Relaxed crystal structures

TlScF4 (Cmcm), relaxed in r2SCAN0:
{"group": "Cmcm", "cell": {"a": 4.055, "b": 13.193, "c": 7.938}, "sites": [["Tl", "4c", 0, 0.2694, 0.25], ["Sc", "4a", 0, 0, 0], ["F", "4b", 0, 0.5, 0], ["F", "4c", 0, 0.033, 0.25], ["F", "8f", 0, 0.1465, 0.5506]]}

NaTl2ScF6 (Fm-3m), relaxed in r2SCAN0:
{"group": "Fm-3m", "cell": {"a": 8.561}, "sites": [["Tl", "8c", 0.25, 0.25, 0.25], ["Na", "4b", 0.5, 0.5, 0.5], ["Sc", "4a", 0, 0, 0], ["F", "24e", 0.2348, 0, 0]]}

TlCaScF6 (F-43m), relaxed in r2SCAN0:
{"group": "F-43m", "cell": {"a": 8.522}, "sites": [["Tl", "4c", 0.25, 0.25, 0.25], ["Ca", "4b", 0.5, 0.5, 0.5], ["Sc", "4a", 0, 0, 0], ["F", "24f", 0.2363, 0, 0]]}

K2TlScF6 (F-43m), relaxed in r2SCAN0:
{"group": "F-43m", "cell": {"a": 8.955}, "sites": [["Tl", "4c", 0.25, 0.25, 0.25], ["K", "4d", 0.75, 0.75, 0.75], ["K", "4b", 0.5, 0.5, 0.5], ["Sc", "4a", 0, 0, 0], ["F", "24f", 0.2232, 0, 0]]}

Rb2TlScF6 (F-43m), relaxed in r2SCAN0:
{"group": "F-43m", "cell": {"a": 9.217}, "sites": [["Tl", "4c", 0.25, 0.25, 0.25], ["Rb", "4d", 0.75, 0.75, 0.75], ["Rb", "4b", 0.5, 0.5, 0.5], ["Sc", "4a", 0, 0, 0], ["F", "24f", 0.217, 0, 0]]}

TlSrScF6 (F-43m), relaxed in r2SCAN0:
{"group": "F-43m", "cell": {"a": 8.796}, "sites": [["Tl", "4c", 0.25, 0.25, 0.25], ["Sr", "4b", 0.5, 0.5, 0.5], ["Sc", "4a", 0, 0, 0], ["F", "24f", 0.2286, 0, 0]]}

Tl3ScF6 (Fm-3m), relaxed in r2SCAN0:
{"group": "Fm-3m", "cell": {"a": 9.212}, "sites": [["Tl", "8c", 0.25, 0.25, 0.25], ["Tl", "4b", 0.5, 0.5, 0.5], ["Sc", "4a", 0, 0, 0], ["F", "24e", 0.2171, 0, 0]]}

TlBaScF6 (F-43m), relaxed in r2SCAN0:
{"group": "F-43m", "cell": {"a": 9.111}, "sites": [["Tl", "4c", 0.25, 0.25, 0.25], ["Ba", "4b", 0.5, 0.5, 0.5], ["Sc", "4a", 0, 0, 0], ["F", "24f", 0.2206, 0, 0]]}

TlMgScF6 (F-43m), relaxed in r2SCAN0:
{"group": "F-43m", "cell": {"a": 8.073}, "sites": [["Tl", "4c", 0.25, 0.25, 0.25], ["Mg", "4b", 0.5, 0.5, 0.5], ["Sc", "4a", 0, 0, 0], ["F", "24f", 0.251, 0, 0]]}
